Relaxed crystal structures

HfZr3N2 (P-3m1), relaxed in PBEsol:
{"group": "P-3m1", "cell": {"a": 6.489, "c": 5.19}, "sites": [["Hf", "2d", "1/3", "2/3", 0.2315], ["Zr", "6i", 0.1664, 0.8336, 0.7556], ["N", "1a", 0, 0, 0], ["N", "3e", 0.5, 0, 0]]}

HfZr3N2 (P-3m1), no spin, relaxed in r2SCAN:
{"group": "P-3m1", "cell": {"a": 6.542, "c": 5.235}, "sites": [["Hf", "2d", "1/3", "2/3", 0.2302], ["Zr", "6i", 0.166, 0.834, 0.7539], ["N", "1a", 0, 0, 0], ["N", "3e", 0.5, 0, 0]]}

Hf4ZrN4 (I4/m), relaxed in r2SCAN:
{"group": "I4/m", "cell": {"a": 7.207, "c": 4.5}, "sites": [["Hf", "8h", 0.1923, 0.3934, 0], ["Zr", "2a", 0, 0, 0], ["N", "8h", 0.1008, 0.6932, 0]]}

Hf3N2 (C2/m), relaxed in r2SCAN:
{"group": "C2/m", "cell": {"a": 13.809, "b": 3.214, "c": 6.428, "beta": 103.41}, "sites": [["Hf", "2a", 0, 0, 0], ["Hf", "4i", 0.3302, 0, 0.1736], ["Hf", "4i", 0.3338, 0, 0.6592], ["Hf", "2c", 0, 0, 0.5], ["N", "4i", 0.1653, 0, 0.5796], ["N", "4i", 0.4976, 0, 0.2512]]}
